Relaxed point defects in In5As2PSe3 (Pmm2)

Each is one defect in a periodic cell, named by the atoms that it adds and removes. Nearby atoms may have rearranged, and its site needn't be the most stable one. Unless it was free, the lattice is the bulk crystal's, which may come from another functional.

One interstitial P atom (As10In25P6Se15, charge -1), loosely relaxed in r2SCAN:
56
Lattice="8.4321 0 -5.9954 0 12.6629 0 4.2161 0 11.9907" pbc="T T T"
P 6.467 0.005 -4.467
Se 6.457 4.288 -4.396
Se 6.448 8.387 -4.406
In 6.445 2.08 -2.98
In 6.439 10.593 -2.985
Se 6.129 6.321 -1.511
P 8.452 6.335 -1.466
As 4.336 2.167 -1.441
As 8.527 2.173 -1.384
As 4.338 10.485 -1.438
As 8.528 10.502 -1.395
Se 2.913 6.314 -1.221
In 4.452 4.503 -0.159
In 4.465 8.137 -0.183
In 0.22 4.398 0.016
In 0.199 8.29 0.007
In 0.155 0.01 0.086
In 8.536 0.004 0.077
In 8.566 4.387 0.115
In 8.566 8.295 0.102
In 4.312 12.66 0.083
P 6.424 0.005 1.535
P 10.655 0.008 1.54
P 2.226 0.005 1.574
Se 2.273 8.371 1.62
Se 2.277 4.302 1.653
Se 6.413 4.347 1.708
Se 10.674 4.344 1.739
Se 6.415 8.321 1.695
Se 10.674 8.339 1.723
In 2.184 2.109 3.031
In 6.424 2.085 3.013
In 10.67 2.072 3.04
In 2.179 10.553 3.014
In 6.42 10.582 3.001
In 10.666 10.604 3.033
Se 3.832 6.329 4.537
Se 8.072 6.326 4.502
As 4.316 2.145 4.572
As 8.541 2.137 4.562
Se 12.039 6.335 4.579
As 4.311 10.52 4.559
As 8.536 10.531 4.554
In 4.316 4.338 6.041
In 8.56 4.347 6.008
In 4.317 8.332 6.028
In 8.556 8.321 5.993
In 8.565 0 6.089
In 4.335 12.661 6.081
P 6.449 12.66 7.53
Se 6.428 4.355 7.649
Se 6.427 8.315 7.635
In 6.444 2.091 8.995
In 6.446 10.569 8.998
As 4.357 2.165 10.565
As 4.352 10.521 10.562

One interstitial P atom (As10In25P6Se15, charge -3), relaxed in r2SCAN:
56
Lattice="8.4321 0 -5.9954 0 12.6629 0 4.2161 0 11.9907" pbc="T T T"
In 8.365 0.093 -5.891
Se 6.443 8.334 -4.292
Se 6.449 4.41 -4.103
In 6.313 2.069 -3.033
In 6.36 10.593 -3.016
As 4.216 2.126 -1.458
As 8.467 2.06 -1.507
Se 8.747 6.229 -1.527
Se 4.482 6.265 -1.509
As 8.48 10.44 -1.488
As 4.205 10.521 -1.506
In 4.216 8.323 -0.062
In 8.424 4.227 0.004
In 8.487 8.237 -0.018
In 0.026 8.332 0.042
In 4.222 12.642 0.046
In 8.483 12.589 0.006
In 4.14 4.293 0.089
P 2.103 0.002 1.493
Se 10.574 4.1 1.538
Se 1.99 4.245 1.466
Se 6.337 8.292 1.538
Se 10.667 8.261 1.494
P 10.573 12.424 1.453
P 6.374 12.592 1.46
Se 6.338 4.254 1.625
Se 2.188 8.288 1.645
In 2.165 2.158 2.914
In 2.147 10.576 2.932
In 10.508 1.784 2.959
In 6.473 1.977 2.999
In 6.471 10.523 2.954
In 10.535 10.404 3.05
Se 8.748 7.021 3.761
P 8.906 4.826 4.321
As 4.297 10.529 4.421
As 4.277 2.072 4.466
Se 4.709 6.275 4.484
As 8.502 2.18 4.581
As 8.452 10.299 4.648
In 11.305 4.548 5.264
In 4.287 8.361 5.885
In 8.418 12.605 5.897
In 4.244 4.247 5.953
In 4.256 12.62 6.03
In 8.385 7.98 6.18
In 8.288 5.261 6.808
P 6.342 0.054 7.494
P 10.471 12.651 7.51
Se 6.174 8.471 7.713
Se 6.032 4.362 7.9
In 6.246 10.696 9.004
In 6.246 2.062 9.07
Se 4.564 6.342 10.535
As 4.101 2.203 10.563
As 4.197 10.571 10.621

One interstitial P atom (As10In25P6Se15, charge +2, atomic moments summing to 0.5 μB), loosely relaxed in r2SCAN:
56
Lattice="8.4321 0 -5.9954 0 12.6629 0 4.2161 0 11.9907" pbc="T T T"
In 8.42 0.014 -5.921
In 8.452 4.201 -5.803
In 8.403 8.533 -5.816
Se 6.322 4.389 -4.224
Se 6.306 8.287 -4.242
In 6.307 2.042 -2.97
In 6.315 10.623 -2.953
Se 8.521 6.355 -1.612
As 8.428 2.11 -1.467
Se 3.787 6.332 -1.517
As 4.211 2.149 -1.42
As 4.213 10.514 -1.413
As 8.432 10.519 -1.437
In 8.365 4.341 -0.107
In 4.188 4.352 0.018
In 4.184 8.309 0.025
In 8.414 8.311 -0.014
In 4.215 0.001 0.085
In 8.442 12.655 0.075
Se 10.568 4.284 1.439
P 6.335 12.649 1.512
P 2.098 12.66 1.516
P 10.556 12.662 1.511
Se 6.327 4.398 1.602
Se 6.313 8.259 1.625
Se 10.543 8.261 1.63
Se 2.129 4.386 1.74
Se 2.087 8.285 1.709
In 6.316 2.103 2.925
In 10.548 10.551 2.943
In 2.11 2.069 2.999
In 10.558 2.101 2.966
In 6.285 10.542 2.956
In 2.097 10.59 3.009
P 10.504 5.399 4.194
Se 4.699 6.377 4.445
As 4.242 2.13 4.504
As 8.424 2.167 4.496
As 4.21 10.513 4.544
As 8.424 10.54 4.485
Se 8.449 6.376 4.587
In 4.315 4.34 5.896
In 4.229 0.004 6.049
In 8.417 0.017 6.024
In 4.224 8.327 6.002
In 8.439 4.191 6.166
In 8.446 8.543 6.158
P 6.327 0.01 7.507
P 10.514 12.661 7.493
Se 6.307 4.368 7.697
Se 6.322 8.322 7.69
In 6.346 2.077 9.005
In 6.353 10.606 9.009
As 4.218 2.159 10.537
As 4.206 10.548 10.516
Se 4.124 6.365 10.576

One interstitial P atom (As10In25P6Se15, charge -2, atomic moments summing to 0.6 μB), loosely relaxed in r2SCAN:
56
Lattice="8.4321 0 -5.9954 0 12.6629 0 4.2161 0 11.9907" pbc="T T T"
In 8.421 8.28 -5.96
In 8.377 0.039 -5.912
Se 6.367 8.278 -4.283
Se 6.45 4.404 -4.085
In 6.324 2.043 -3.018
In 6.332 10.576 -3.007
As 4.206 2.109 -1.476
As 8.472 2.062 -1.507
Se 8.774 6.232 -1.546
Se 4.512 6.264 -1.511
As 8.465 10.438 -1.507
As 4.208 10.489 -1.471
In 8.401 4.237 -0.019
In 8.474 8.238 -0.045
In 4.214 8.288 -0.023
In 4.208 12.644 0.044
In 8.457 12.589 -0.004
In 4.121 4.28 0.064
Se 1.978 4.225 1.448
P 10.55 12.447 1.442
Se 10.675 8.265 1.467
P 2.097 12.648 1.492
P 6.355 12.632 1.456
Se 10.537 4.132 1.56
Se 6.321 4.275 1.603
Se 6.358 8.289 1.566
Se 2.152 8.264 1.651
In 2.159 2.149 2.904
In 2.143 10.555 2.927
In 6.427 10.555 2.923
In 10.47 1.804 2.953
In 6.445 2.021 3.003
In 10.551 10.415 3.012
Se 8.927 7.163 3.914
P 8.969 4.893 4.382
As 4.287 10.502 4.429
As 4.258 2.068 4.479
Se 4.732 6.227 4.458
As 8.477 2.266 4.59
As 8.447 10.511 4.581
In 11.371 4.518 5.305
In 4.299 8.304 5.848
In 8.399 0.069 5.963
In 4.215 4.243 5.967
In 4.236 12.605 6.022
In 8.424 8.311 6.118
In 8.294 5.182 6.832
P 10.483 12.632 7.503
P 6.31 12.656 7.515
Se 6.268 8.344 7.668
Se 6.028 4.333 7.904
In 6.283 10.599 9.007
In 6.229 2.016 9.078
As 4.075 2.159 10.553
Se 4.636 6.289 10.559
As 4.201 10.507 10.595

One interstitial As atom (As11In25P5Se15, charge +1), loosely relaxed in r2SCAN:
56
Lattice="8.4321 0 -5.9954 0 12.6629 0 4.2161 0 11.9907" pbc="T T T"
In 8.443 0.029 -5.929
In 8.392 8.452 -5.859
Se 6.274 8.275 -4.281
Se 6.412 4.37 -4.223
In 6.33 2.042 -2.978
In 6.302 10.601 -2.995
Se 8.368 6.306 -1.593
As 8.46 2.086 -1.467
Se 3.859 6.286 -1.527
As 8.423 10.494 -1.479
As 4.228 2.126 -1.434
As 4.204 10.488 -1.442
In 8.442 4.302 -0.068
In 4.258 4.319 0.021
In 4.186 8.282 0.001
In 8.397 8.298 -0.038
In 4.226 12.635 0.058
In 8.465 12.619 0.056
In 0.082 4.216 0.185
Se 10.66 4.148 1.456
P 2.12 12.646 1.512
P 6.349 12.6 1.481
P 10.581 12.591 1.489
Se 6.386 4.342 1.628
Se 6.302 8.242 1.61
Se 10.523 8.297 1.577
Se 2.201 4.355 1.737
Se 2.082 8.266 1.686
In 6.341 2.031 2.92
In 10.573 1.984 2.987
In 2.152 2.052 3.009
In 6.318 10.513 2.955
In 10.533 10.526 2.967
In 2.108 10.563 2.989
As 10.202 5.73 3.829
Se 4.284 6.342 4.421
As 4.279 2.114 4.516
As 8.442 2.084 4.472
As 4.228 10.506 4.519
As 8.424 10.527 4.522
Se 7.817 6.489 4.646
In 8.835 4.305 5.811
In 4.482 4.322 5.933
In 8.415 0.001 6.044
In 4.223 8.333 5.992
In 4.263 12.644 6.045
In 8.364 8.487 6.149
P 6.335 0.002 7.532
Se 6.557 4.315 7.537
P 10.531 12.661 7.488
Se 6.254 8.326 7.733
In 6.372 2.136 8.952
In 6.306 10.604 9.026
As 4.256 2.166 10.522
Se 4.103 6.305 10.612
As 4.182 10.535 10.55

One interstitial As atom (As11In25P5Se15, charge +3), loosely relaxed in r2SCAN:
56
Lattice="8.4321 0 -5.9954 0 12.6629 0 4.2161 0 11.9907" pbc="T T T"
Se 6.369 4.276 -4.394
Se 6.347 8.356 -4.407
P 6.386 12.635 -4.419
In 6.347 2.03 -2.92
In 6.393 10.591 -2.898
In 6.485 6.318 -2.628
As 8.525 2.085 -1.453
Se 8.691 6.189 -1.482
Se 4.138 6.308 -1.499
As 4.223 2.081 -1.44
As 8.505 10.396 -1.404
As 4.241 10.481 -1.436
In 0.222 4.33 0.038
In 0.169 8.289 0.016
In 4.338 4.194 0.067
In 8.497 8.218 0.083
In 4.297 8.404 0.139
In 8.509 12.53 0.097
In 0.063 12.606 0.125
In 4.248 12.604 0.119
As 8.484 2.943 0.844
P 6.369 12.617 1.533
Se 6.552 4.308 1.585
Se 10.384 4.28 1.594
P 2.151 12.628 1.586
P 10.594 12.621 1.607
Se 2.282 4.397 1.736
Se 2.193 8.23 1.719
Se 6.385 8.202 1.714
Se 10.575 8.205 1.726
In 2.26 2.082 3.003
In 2.181 10.526 3.049
In 6.371 10.532 3.015
In 10.571 10.496 3.032
In 6.366 1.999 3.086
In 10.619 2.047 3.128
Se 4.099 6.305 4.458
Se 8.646 6.289 4.458
As 4.274 2.087 4.63
As 8.474 2.103 4.638
As 4.278 10.455 4.591
As 8.465 10.492 4.585
In 4.193 4.318 5.991
In 8.272 4.339 5.989
In 8.3 8.276 5.963
In 4.218 8.273 6.058
In 4.247 12.577 6.127
In 8.466 12.609 6.14
P 6.357 12.615 7.564
Se 6.258 4.38 7.7
Se 6.329 8.216 7.7
In 6.33 2.063 8.98
In 6.338 10.518 9.01
Se 4.428 6.292 10.462
As 4.303 2.115 10.633
As 4.25 10.479 10.583

One interstitial As atom (As11In25P5Se15, charge -1), loosely relaxed in r2SCAN:
56
Lattice="8.4321 0 -5.9954 0 12.6629 0 4.2161 0 11.9907" pbc="T T T"
P 6.451 12.655 -4.472
Se 6.47 4.319 -4.263
Se 6.471 8.331 -4.271
In 6.472 2.051 -2.967
In 6.467 10.597 -2.969
As 4.339 2.12 -1.452
Se 3.846 6.309 -1.505
As 4.33 10.515 -1.462
As 8.595 2.144 -1.444
Se 7.807 6.312 -1.421
As 8.589 10.501 -1.444
In 0.11 4.324 0.033
In 4.365 4.33 -0.005
In 8.669 4.376 -0.005
In 0.103 8.325 0.021
In 4.351 8.307 -0.022
In 8.653 8.265 -0.016
In 0.131 12.649 0.073
In 4.362 12.647 0.072
In 8.604 12.655 0.068
P 2.25 12.644 1.515
P 6.482 12.651 1.508
Se 2.227 4.342 1.633
Se 6.476 4.263 1.582
Se 10.727 4.283 1.628
Se 2.219 8.297 1.619
Se 6.463 8.379 1.565
Se 10.722 8.368 1.602
P 10.672 12.657 1.56
In 2.247 2.075 2.976
In 6.459 2.056 3
In 10.634 2.097 3.017
In 10.62 10.544 3.003
In 2.246 10.551 2.982
In 6.455 10.581 2.993
Se 6.113 6.313 4.433
As 8.575 6.314 4.416
As 4.348 2.158 4.536
As 4.353 10.479 4.539
As 8.541 2.143 4.592
As 8.538 10.492 4.589
Se 2.888 6.313 4.766
In 4.473 4.509 5.789
In 4.48 8.124 5.776
In 8.578 4.344 6.101
In 8.581 8.29 6.097
In 8.546 12.649 6.061
In 4.324 12.653 6.065
P 6.434 12.654 7.519
Se 6.424 4.332 7.678
Se 6.422 8.307 7.669
In 6.436 2.076 8.992
In 6.427 10.565 8.981
Se 3.804 6.318 10.524
As 4.321 10.509 10.541
As 4.332 2.133 10.555

One interstitial As atom (As11In25P5Se15, charge -3), loosely relaxed in r2SCAN:
56
Lattice="8.4321 0 -5.9954 0 12.6629 0 4.2161 0 11.9907" pbc="T T T"
In 8.428 8.323 -5.985
P 6.39 12.587 -4.446
Se 6.334 4.362 -4.261
Se 6.374 8.325 -4.307
In 6.384 2.032 -3.039
In 6.52 10.55 -2.881
Se 8.741 6.279 -1.803
Se 4.031 6.485 -1.789
As 8.557 1.905 -1.595
As 4.271 2.147 -1.466
As 4.262 10.578 -1.516
As 8.488 10.127 -1.225
In 8.635 4.17 -0.366
In 4.038 4.473 -0.258
In 4.152 8.372 -0.073
In 8.445 12.444 0.012
In 0.065 0.007 0.1
In 4.302 12.642 0.088
In 8.368 7.403 0.507
P 10.533 0.017 1.509
P 6.397 0.122 1.514
Se 1.996 4.31 1.52
Se 10.748 4.267 1.509
P 2.187 12.583 1.524
Se 2.103 8.303 1.601
Se 6.134 8.421 1.623
Se 10.601 8.287 1.823
Se 5.262 5.045 1.904
As 7.709 4.956 1.899
In 6.546 2.503 2.624
In 2.269 2.068 2.903
In 10.531 2.1 2.982
In 10.529 10.61 3.012
In 6.272 10.677 2.958
In 2.043 10.52 3.098
As 4.44 2.195 4.371
As 8.441 2.172 4.563
Se 8.476 6.421 4.603
Se 4.356 6.499 4.583
As 4.208 10.582 4.596
As 8.396 10.567 4.552
In 4.371 4.337 5.899
In 4.191 0.135 6.007
In 8.499 4.332 6.043
In 12.54 4.316 5.978
In 8.488 0.044 6.078
In 8.452 8.44 6.122
In 4.195 8.452 6.167
P 6.317 0.063 7.473
Se 6.391 4.377 7.654
Se 6.354 8.403 7.734
In 6.362 2.105 8.98
In 6.333 10.691 8.993
Se 4.117 6.322 10.438
As 4.232 2.126 10.521
As 4.23 10.542 10.556

One interstitial As atom (As11In25P5Se15, charge +2, atomic moments summing to 0.5 μB), relaxed in r2SCAN:
56
Lattice="8.4321 0 -5.9954 0 12.6629 0 4.2161 0 11.9907" pbc="T T T"
In 8.424 0.006 -5.929
In 8.475 4.206 -5.837
In 8.426 8.507 -5.839
Se 6.332 4.382 -4.282
Se 6.311 8.269 -4.279
In 6.31 2.039 -3.008
In 6.315 10.597 -2.982
Se 8.475 6.341 -1.63
As 8.422 2.09 -1.488
Se 3.872 6.317 -1.529
As 8.43 10.504 -1.459
As 4.222 2.143 -1.441
As 4.217 10.499 -1.434
In 8.307 4.324 -0.141
In 4.186 4.336 0.019
In 4.187 8.303 0.019
In 8.394 8.299 -0.031
In 8.435 12.635 0.059
In 4.216 12.653 0.058
Se 10.555 4.17 1.37
P 6.33 12.623 1.495
P 10.552 12.617 1.498
P 2.106 12.651 1.503
Se 6.323 4.376 1.611
Se 6.31 8.244 1.623
Se 10.53 8.249 1.606
Se 2.134 4.372 1.736
Se 2.1 8.278 1.709
In 6.32 2.068 2.913
In 10.541 10.521 2.949
In 10.559 2.034 2.972
In 2.117 2.057 2.992
In 6.285 10.525 2.954
In 2.104 10.58 2.997
As 10.535 5.513 3.888
Se 4.583 6.361 4.416
As 4.249 2.103 4.497
As 8.425 2.154 4.487
As 4.209 10.503 4.541
As 8.418 10.521 4.486
Se 8.297 6.363 4.599
In 4.355 4.317 5.878
In 8.417 0.002 6.013
In 4.225 8.316 5.996
In 8.44 4.204 6.126
In 8.428 8.504 6.138
In 4.233 12.648 6.051
P 10.514 12.646 7.478
P 6.333 12.654 7.502
Se 6.317 4.357 7.685
Se 6.312 8.303 7.688
In 6.351 2.061 8.99
In 6.345 10.588 9.002
As 4.227 2.147 10.524
As 4.203 10.539 10.512
Se 4.324 6.36 10.594

One interstitial As atom (As11In25P5Se15, charge -2, atomic moments summing to 0.6 μB), loosely relaxed in r2SCAN:
56
Lattice="8.4321 0 -5.9954 0 12.6629 0 4.2161 0 11.9907" pbc="T T T"
P 6.377 12.607 -4.46
Se 6.331 4.38 -4.285
Se 6.367 8.334 -4.319
In 6.372 2.057 -3.051
In 6.504 10.561 -2.9
Se 8.731 6.313 -1.748
Se 4.138 6.5 -1.736
As 8.545 1.929 -1.608
As 4.258 2.169 -1.482
As 4.266 10.594 -1.508
As 8.468 10.15 -1.233
In 8.648 4.176 -0.349
In 3.997 4.473 -0.246
In 4.154 8.409 -0.047
In 8.459 12.472 -0.011
In 0.051 0.007 0.081
In 4.278 0.014 0.074
In 8.342 7.466 0.516
P 10.54 0.012 1.496
P 6.395 0.155 1.488
Se 1.971 4.326 1.537
Se 10.772 4.293 1.512
P 2.169 12.587 1.515
Se 2.096 8.305 1.609
Se 6.129 8.424 1.689
Se 10.591 8.272 1.819
As 7.734 4.916 1.927
Se 5.285 4.804 1.952
In 6.512 2.43 2.763
In 2.251 2.068 2.889
In 10.566 2.11 2.945
In 10.537 10.608 3
In 6.289 10.722 2.979
In 2.032 10.525 3.09
As 4.385 2.172 4.422
Se 4.363 6.485 4.542
As 8.41 10.56 4.541
As 8.488 2.173 4.552
Se 8.477 6.421 4.58
As 4.204 10.566 4.577
In 4.382 4.352 5.898
In 4.205 0.09 6.019
In 8.497 4.344 6.029
In 12.536 4.315 5.958
In 12.641 8.319 5.996
In 8.481 0.03 6.065
In 4.188 8.423 6.139
In 8.441 8.426 6.115
P 6.327 0.052 7.471
Se 6.403 4.387 7.645
Se 6.338 8.394 7.724
In 6.362 2.11 8.959
In 6.338 10.679 8.994
Se 4.164 6.323 10.425
As 4.239 2.125 10.507
As 4.23 10.538 10.545

One interstitial In atom (As10In26P5Se15, charge +3), loosely relaxed in r2SCAN:
56
Lattice="8.4321 0 -5.9954 0 12.6629 0 4.2161 0 11.9907" pbc="T T T"
In 8.393 0.005 -5.872
P 6.293 0.001 -4.44
Se 6.265 4.413 -4.294
Se 6.266 8.257 -4.291
In 6.27 2.101 -3.002
In 6.277 10.567 -2.995
Se 4.404 6.332 -1.54
Se 8.265 6.329 -1.463
As 4.193 2.144 -1.41
As 8.385 2.139 -1.441
As 4.197 10.521 -1.407
As 8.39 10.514 -1.431
In 4.35 4.341 -0.002
In 4.355 8.323 -0.001
In 4.209 0.002 0.11
In 8.45 4.211 0.141
In 8.401 12.661 0.101
In 8.452 8.438 0.151
P 10.51 0.004 1.539
P 2.09 0.004 1.55
P 6.306 0.004 1.558
Se 2.091 4.288 1.592
Se 2.093 8.384 1.599
Se 6.348 4.393 1.735
Se 10.535 4.418 1.724
Se 6.346 8.277 1.742
Se 10.539 8.253 1.736
In 6.344 2.079 3.035
In 10.513 2.075 3.038
In 6.346 10.592 3.037
In 10.515 10.598 3.042
In 2.098 2.03 3.088
In 2.1 10.644 3.094
In 2.107 6.336 3.303
Se 4.385 6.336 4.528
Se 8.234 6.331 4.481
As 4.223 2.133 4.575
As 8.422 2.161 4.602
As 4.226 10.539 4.582
As 8.422 10.503 4.605
In 12.448 4.356 5.956
In 12.445 8.313 5.958
In 4.216 0.006 6.137
In 8.406 0.001 6.095
In 4.211 4.218 6.141
In 8.368 4.356 6.055
In 8.369 8.307 6.057
In 4.213 8.452 6.147
P 6.317 0.006 7.578
Se 6.289 4.404 7.734
Se 6.293 8.273 7.739
In 6.296 2.105 9.038
In 6.299 10.572 9.04
Se 4.432 6.334 10.463
As 4.186 2.135 10.58
As 4.189 10.535 10.585

One interstitial In atom (As10In26P5Se15, charge +1), relaxed in r2SCAN:
56
Lattice="8.4321 0 -5.9954 0 12.6629 0 4.2161 0 11.9907" pbc="T T T"
In 8.432 0.008 -5.919
Se 6.317 4.386 -4.306
Se 6.317 8.273 -4.327
In 6.293 2.048 -3.044
In 6.324 10.57 -2.991
Se 8.424 6.367 -1.633
As 4.216 2.148 -1.455
As 8.41 2.083 -1.528
Se 4.228 6.316 -1.545
As 8.445 10.493 -1.456
As 4.22 10.484 -1.442
In 8.3 4.319 -0.185
In 4.217 4.336 0.02
In 4.215 8.293 0.032
In 8.41 8.294 0.003
In 4.223 12.648 0.037
In 8.451 12.639 0.047
In 0.051 4.309 0.105
In 0.046 8.447 0.13
Se 10.53 4.143 1.294
P 2.123 12.641 1.504
P 6.338 12.613 1.477
P 10.546 12.642 1.525
Se 6.351 4.348 1.619
Se 2.149 4.37 1.712
Se 10.531 8.24 1.668
Se 2.144 8.293 1.727
Se 6.328 8.261 1.658
In 6.345 2.043 2.914
In 2.127 2.058 2.978
In 10.542 2.074 3.013
In 6.306 10.542 2.975
In 10.537 10.541 2.983
In 2.137 10.583 3.016
In 10.536 5.335 3.918
Se 4.196 6.367 4.388
As 4.261 2.085 4.481
As 8.406 2.154 4.53
As 8.42 10.524 4.519
Se 8.018 6.423 4.582
As 4.231 10.502 4.576
In 4.33 4.315 5.834
In 4.228 8.295 6.026
In 8.407 12.661 6.034
In 8.394 4.299 6.078
In 8.388 8.445 6.108
In 4.229 12.655 6.074
P 10.513 12.631 7.483
P 6.327 12.655 7.527
Se 6.273 4.356 7.665
Se 6.294 8.303 7.721
In 6.324 2.069 9
In 6.318 10.587 9.024
As 4.197 10.54 10.548
As 4.227 2.158 10.558
Se 4.61 6.428 10.579

Se in place of one In atom (As10In24P5Se16, charge +3), relaxed in r2SCAN:
55
Lattice="8.4321 0 -5.9954 0 12.6629 0 4.2161 0 11.9907" pbc="T T T"
Se 8.385 4.258 -5.911
In 8.441 12.651 -5.871
P 6.315 12.657 -4.484
Se 6.292 8.227 -4.406
In 6.275 2.117 -3.07
In 6.309 10.528 -3.068
As 8.464 2.172 -1.595
Se 4.839 6.319 -1.604
As 4.222 2.156 -1.479
As 4.212 10.495 -1.521
As 8.455 10.496 -1.54
Se 9.341 6.348 -1.413
In 4.408 4.35 -0.058
In 4.305 8.301 -0.095
In 8.438 0.023 -0.029
In 4.233 12.64 -0.007
In 8.567 4.182 0.07
In 8.538 8.473 0.122
P 6.338 12.659 1.446
P 10.53 0.037 1.485
Se 2.158 8.241 1.519
P 2.153 12.654 1.48
Se 2.362 4.411 1.577
Se 6.47 4.392 1.628
Se 6.376 8.285 1.615
Se 10.537 4.373 1.787
Se 10.538 8.355 1.825
In 2.183 2.128 2.877
In 6.374 2.082 2.92
In 2.131 10.527 2.891
In 6.37 10.58 2.943
In 10.474 2.069 3.033
In 10.503 10.689 3.057
Se 7.869 6.358 4.417
As 4.245 2.155 4.476
As 4.222 10.517 4.471
As 8.385 2.118 4.573
Se 3.341 6.353 4.615
As 8.395 10.531 4.585
In 8.262 4.36 5.923
In 4.21 0.008 6.018
In 8.354 8.299 5.984
In 12.624 8.288 6.005
In 4.11 4.188 6.108
In 4.119 8.5 6.134
In 8.386 12.659 6.112
P 6.262 0.048 7.544
Se 10.326 4.404 7.579
Se 6.222 4.466 7.648
Se 6.247 8.278 7.671
In 6.341 2.186 8.965
In 6.293 10.588 8.97
Se 4.103 6.012 10.534
As 4.207 10.513 10.545
As 4.204 2.209 10.565

Se in place of one In atom (As10In24P5Se16, charge +1), relaxed in r2SCAN:
55
Lattice="8.4321 0 -5.9954 0 12.6629 0 4.2161 0 11.9907" pbc="T T T"
In 8.422 0.056 -5.903
Se 6.328 4.387 -4.366
Se 6.324 8.315 -4.333
In 6.322 2.118 -3.07
In 6.299 10.581 -3
Se 8.492 6.321 -1.575
Se 4.336 6.387 -1.641
As 8.515 2.069 -1.498
As 4.24 2.211 -1.439
As 8.412 10.444 -1.45
As 4.179 10.551 -1.448
In 8.518 4.351 -0.019
In 0.078 4.465 0.03
In 4.156 4.464 -0.016
In 4.21 8.325 -0.027
In 8.426 8.267 0.05
In 4.209 0.043 0.054
In 8.486 12.565 0.069
Se 6.36 4.325 1.547
P 6.338 12.637 1.474
P 10.549 -0.001 1.558
Se 2.141 4.725 1.641
Se 2.108 8.242 1.616
Se 6.3 8.273 1.648
P 2.113 12.584 1.628
Se 10.547 4.363 1.674
Se 10.554 8.302 1.664
Se 2.112 1.998 2.947
In 6.319 2.083 2.889
In 10.552 2.095 3.041
In 2.117 10.425 3.046
In 6.352 10.547 2.964
In 10.559 10.561 3.026
Se 4.227 6.329 4.414
Se 8.405 6.342 4.44
As 4.131 2.075 4.477
As 8.379 2.154 4.528
As 4.252 10.455 4.54
As 8.432 10.494 4.548
In 4.137 4.359 5.967
In 8.427 4.359 5.992
In 4.241 8.277 6.038
In 8.425 8.303 6.032
In 12.629 8.333 5.991
In 8.411 12.657 6.03
In 4.18 12.576 6.063
P 6.304 0.009 7.49
P 10.514 0.004 7.506
Se 6.266 4.297 7.565
Se 6.329 8.275 7.685
In 6.331 2.079 8.99
In 6.307 10.575 8.958
Se 4.146 6.384 10.384
As 4.247 2.213 10.59
As 4.243 10.559 10.575

Se in place of one In atom (As10In24P5Se16, charge +2, atomic moments summing to 0.6 μB), relaxed in r2SCAN:
55
Lattice="8.4321 0 -5.9954 0 12.6629 0 4.2161 0 11.9907" pbc="T T T"
In 8.455 0.033 -5.892
P 6.335 0.023 -4.481
Se 6.311 8.257 -4.416
Se 6.023 4.497 -4.22
In 6.281 2.156 -3.058
In 6.313 10.551 -3.075
As 8.488 2.15 -1.606
As 4.235 2.154 -1.454
Se 4.853 6.295 -1.532
As 4.227 10.491 -1.506
As 8.455 10.486 -1.542
Se 9.346 6.33 -1.402
In 4.299 8.295 -0.068
In 8.433 0.012 -0.038
In 4.327 4.335 0.028
In 4.235 12.644 0.007
In 8.564 4.146 0.07
In 8.539 8.46 0.117
P 2.153 0 1.488
P 6.35 0.001 1.461
Se 2.145 8.25 1.529
P 10.528 12.661 1.459
Se 2.326 4.433 1.635
Se 6.481 4.367 1.629
Se 6.39 8.29 1.63
Se 10.536 4.331 1.777
Se 10.542 8.344 1.811
In 2.208 2.172 2.843
In 2.133 10.537 2.891
In 10.519 2.011 3.021
In 6.404 2.083 2.956
In 6.385 10.584 2.951
In 10.522 10.674 3.05
As 4.253 2.114 4.477
Se 7.876 6.327 4.457
As 4.23 10.498 4.471
As 8.437 2.138 4.584
Se 3.346 6.33 4.612
As 8.417 10.529 4.584
Se 12.262 4.328 5.809
In 8.31 4.357 6.009
In 8.373 8.294 5.983
In 4.232 12.649 6.028
In 8.418 0.004 6.1
In 4.108 4.149 6.099
In 4.129 8.469 6.125
P 6.299 0.023 7.53
Se 6.201 4.432 7.648
Se 6.26 8.28 7.667
In 6.369 2.152 8.967
In 6.307 10.585 8.978
Se 4.013 6.19 10.36
As 4.232 2.196 10.506
As 4.218 10.54 10.55
In 4.205 8.289 11.956

P in place of one In atom (As10In24P6Se15, charge +2), relaxed in r2SCAN:
55
Lattice="8.4321 0 -5.9954 0 12.6629 0 4.2161 0 11.9907" pbc="T T T"
In 8.437 4.369 -5.925
In 8.429 8.285 -5.918
P 6.604 0.001 -4.659
Se 6.317 4.386 -4.33
Se 6.308 8.27 -4.325
In 6.428 2.113 -3.053
In 6.425 10.545 -3.055
Se 4.22 6.324 -1.617
As 4.267 2.142 -1.535
Se 8.55 6.323 -1.483
As 4.264 10.516 -1.538
As 8.452 2.169 -1.422
As 8.446 10.487 -1.42
In 4.183 12.66 -0.051
In 4.287 4.353 -0.045
In 4.284 8.301 -0.048
In 8.472 4.358 0.094
In 8.47 8.294 0.091
P 0.019 12.661 0.054
In 8.403 12.66 0.051
P 1.855 0.003 1.325
P 6.256 12.661 1.485
P 10.542 12.66 1.498
Se 2.157 4.377 1.602
Se 2.155 8.29 1.602
Se 10.586 4.333 1.748
Se 6.327 4.38 1.661
Se 6.324 8.281 1.658
Se 10.586 8.327 1.742
In 2.043 2.125 2.929
In 2.037 10.54 2.928
In 10.509 2.03 3.018
In 6.299 2.09 2.958
In 6.301 10.57 2.958
In 10.508 10.627 3.017
Se 4.229 6.326 4.444
As 4.169 2.135 4.474
As 8.4 2.18 4.547
Se 8.362 6.322 4.512
As 4.166 10.528 4.471
As 8.401 10.469 4.548
In 4.212 0 5.997
In 4.161 4.333 5.988
In 4.159 8.328 5.981
In 8.493 12.656 5.961
In 8.369 4.349 6.077
In 8.364 8.299 6.077
P 6.362 12.66 7.443
Se 6.231 4.313 7.696
Se 6.223 8.349 7.692
In 6.348 2.02 8.97
In 6.341 10.638 8.972
Se 4.181 6.33 10.431
As 4.228 1.963 10.683
As 4.223 10.69 10.683
